Relaxed structures: Im-3m W(110) on P42/nmc HfO2(001)

9 cells of W(110) on 5 of HfO2(001), with [1-12] along [120]; the film is strained by +3.0% and −2.9% in the plane and +0.1% along its normal. The learned potential PET-MAD placed the film on the substrate, for up to three pairs of terminations. DFT then relaxed up to 6 Å on each side of the interface, with the rest of the substrate held and the rest of the film rigid, and the same atoms of each slab alone.

The interface (Hf35O70W54), relaxed in r2SCAN+rVV10:
159
Lattice="3.5642 7.1284 0 -7.1284 3.5642 0 0 0 44.8" pbc="T T F"
O -5.373 3.572 7.275
O -1.809 3.572 7.275
O 1.755 3.572 7.275
O -1.809 7.136 7.275
O 1.755 7.136 7.275
Hf -1.805 1.789 8.219
Hf -5.369 5.354 8.219
Hf -1.805 5.354 8.219
Hf 1.76 5.354 8.219
Hf -1.805 8.918 8.219
O -0.022 1.791 9.152
O -3.586 5.355 9.152
O -0.022 5.355 9.152
O -3.586 8.92 9.152
O -0.022 8.92 9.152
O -5.367 3.571 9.884
O -1.803 3.571 9.884
O 1.761 3.571 9.884
O -1.803 7.135 9.884
O 1.761 7.135 9.884
Hf -3.588 3.565 10.857
Hf -0.024 3.565 10.857
Hf -3.588 7.129 10.857
Hf -0.024 7.129 10.857
Hf 3.541 7.129 10.857
O -0.004 1.783 11.855
O -3.569 5.347 11.855
O -0.004 5.347 11.855
O -3.569 8.911 11.855
O -0.004 8.911 11.855
O -5.345 3.564 12.453
O -1.78 3.564 12.453
O -5.345 7.129 12.453
O -1.78 7.129 12.453
O 1.784 7.129 12.453
Hf -1.782 1.782 13.467
Hf -5.346 5.346 13.467
Hf -1.782 5.346 13.467
Hf 1.782 5.346 13.467
Hf -1.782 8.911 13.467
O -3.564 1.782 14.505
O 0 1.782 14.505
O -3.564 5.346 14.505
O 0 5.346 14.505
O -3.564 8.911 14.505
O -5.346 3.564 15.005
O -1.782 3.564 15.005
O 1.782 3.564 15.005
O -1.782 7.128 15.005
O 1.782 7.128 15.005
Hf 0 0 16.043
Hf -3.564 3.564 16.043
Hf 0 3.564 16.043
Hf -3.564 7.128 16.043
Hf 0 7.128 16.043
O -3.564 1.782 17.081
O 0 1.782 17.081
O -3.564 5.346 17.081
O 0 5.346 17.081
O -3.564 8.911 17.081
O -5.346 3.564 17.581
O -1.782 3.564 17.581
O 1.782 3.564 17.581
O -1.782 7.128 17.581
O 1.782 7.128 17.581
Hf -1.782 1.782 18.619
Hf -5.346 5.346 18.619
Hf -1.782 5.346 18.619
Hf 1.782 5.346 18.619
Hf -1.782 8.911 18.619
O -3.567 5.356 19.642
O 0.002 8.899 19.64
O 0 1.781 19.659
O 0.001 5.346 19.654
O -3.565 8.908 19.655
O -5.343 3.56 20.184
O -1.784 3.567 20.182
O 1.774 3.562 20.172
O -1.781 7.128 20.201
O 1.791 7.129 20.174
Hf 0.007 0.012 21.208
Hf -3.563 3.567 21.232
Hf -0.007 3.554 21.208
Hf -3.576 7.12 21.198
Hf 0.01 7.142 21.201
O 0.004 1.782 22.236
O -0.006 5.348 22.243
O -3.513 5.363 22.207
O -3.545 8.909 22.244
O -0.031 8.901 22.203
O -5.302 7.135 22.745
O 1.75 7.119 22.749
O -1.791 3.51 22.786
O -5.321 3.62 22.79
O -1.767 7.131 22.881
Hf -1.8 1.728 23.771
Hf -1.651 5.296 23.751
Hf 1.786 5.344 23.793
Hf -5.309 5.403 23.776
Hf -1.902 8.964 23.754
O -3.637 2.131 24.66
O 0.11 4.558 24.698
O -3.476 4.974 24.66
O -3.666 9.688 24.703
O 0.009 1.775 24.803
W -3.555 3.552 26.272
W -3.227 6.286 26.358
W -0.32 7.949 26.358
W 1.564 3.945 26.502
W -0.734 5.223 26.531
W 2.018 6.726 26.503
W -2.813 9.011 26.531
W -1.124 2.429 26.591
W -5.987 4.676 26.591
W -2.583 1.579 28.65
W -4.528 5.525 28.649
W -0.184 0.378 28.709
W -4.933 2.738 28.667
W 0.201 3.164 28.709
W -2.178 4.367 28.667
W 0.603 5.948 28.687
W -1.774 7.117 28.675
W -4.15 8.286 28.686
W -1.181 2.364 30.919
W -3.556 3.552 30.898
W 1.599 3.946 30.92
W -5.93 4.741 30.919
W -0.785 5.131 30.912
W -3.156 6.328 30.91
W 1.983 6.723 30.92
W -0.391 7.905 30.91
W -2.763 9.102 30.912
W -0.189 0.384 33.141
W -2.565 1.572 33.141
W -4.941 2.76 33.141
W 0.207 3.156 33.141
W -2.169 4.344 33.141
W -4.545 5.532 33.141
W 0.603 5.928 33.141
W -1.773 7.117 33.141
W -4.149 8.305 33.141
W -1.178 2.366 35.37
W -3.554 3.554 35.37
W 1.594 3.95 35.37
W -5.93 4.742 35.37
W -0.782 5.138 35.37
W -3.158 6.326 35.37
W 1.99 6.722 35.37
W -0.386 7.91 35.37
W -2.762 9.098 35.37
W -0.186 0.386 37.519
W -2.562 1.574 37.519
W -4.939 2.762 37.519
W 0.21 3.158 37.519
W -2.166 4.346 37.519
W -4.543 5.534 37.519
W 0.606 5.93 37.519
W -1.77 7.118 37.519
W -4.146 8.306 37.519

The strained slab of Im-3m W(110) alone (W54), relaxed in r2SCAN+rVV10:
54
Lattice="3.5642 7.1284 0 -7.1284 3.5642 0 0 0 24" pbc="T T F"
W -1.179 2.357 6.498
W -3.555 3.545 6.498
W 1.593 3.941 6.498
W -5.932 4.733 6.498
W -0.783 5.13 6.498
W -3.159 6.318 6.498
W 1.989 6.714 6.498
W -0.387 7.902 6.498
W -2.763 9.09 6.498
W -0.19 0.376 8.65
W -2.566 1.565 8.65
W -4.942 2.752 8.65
W 0.206 3.148 8.65
W -2.17 4.337 8.65
W -4.546 5.525 8.65
W 0.603 5.921 8.65
W -1.774 7.109 8.65
W -4.15 8.297 8.65
W -1.18 2.357 10.896
W -3.556 3.545 10.896
W 1.592 3.941 10.896
W -5.933 4.733 10.896
W -0.784 5.129 10.896
W -3.16 6.317 10.896
W 1.988 6.713 10.896
W -0.388 7.901 10.896
W -2.764 9.089 10.896
W -0.191 0.377 13.118
W -2.567 1.565 13.118
W -4.943 2.753 13.118
W 0.205 3.149 13.118
W -2.171 4.337 13.118
W -4.547 5.525 13.118
W 0.601 5.921 13.118
W -1.775 7.109 13.118
W -4.151 8.297 13.118
W -1.179 2.359 15.346
W -3.556 3.547 15.346
W 1.593 3.943 15.346
W -5.932 4.735 15.346
W -0.783 5.131 15.346
W -3.16 6.319 15.346
W 1.989 6.715 15.346
W -0.387 7.903 15.346
W -2.764 9.091 15.346
W -0.188 0.378 17.496
W -2.564 1.567 17.496
W -4.94 2.755 17.496
W 0.208 3.151 17.496
W -2.168 4.339 17.496
W -4.544 5.527 17.496
W 0.604 5.923 17.496
W -1.772 7.111 17.496
W -4.148 8.299 17.496
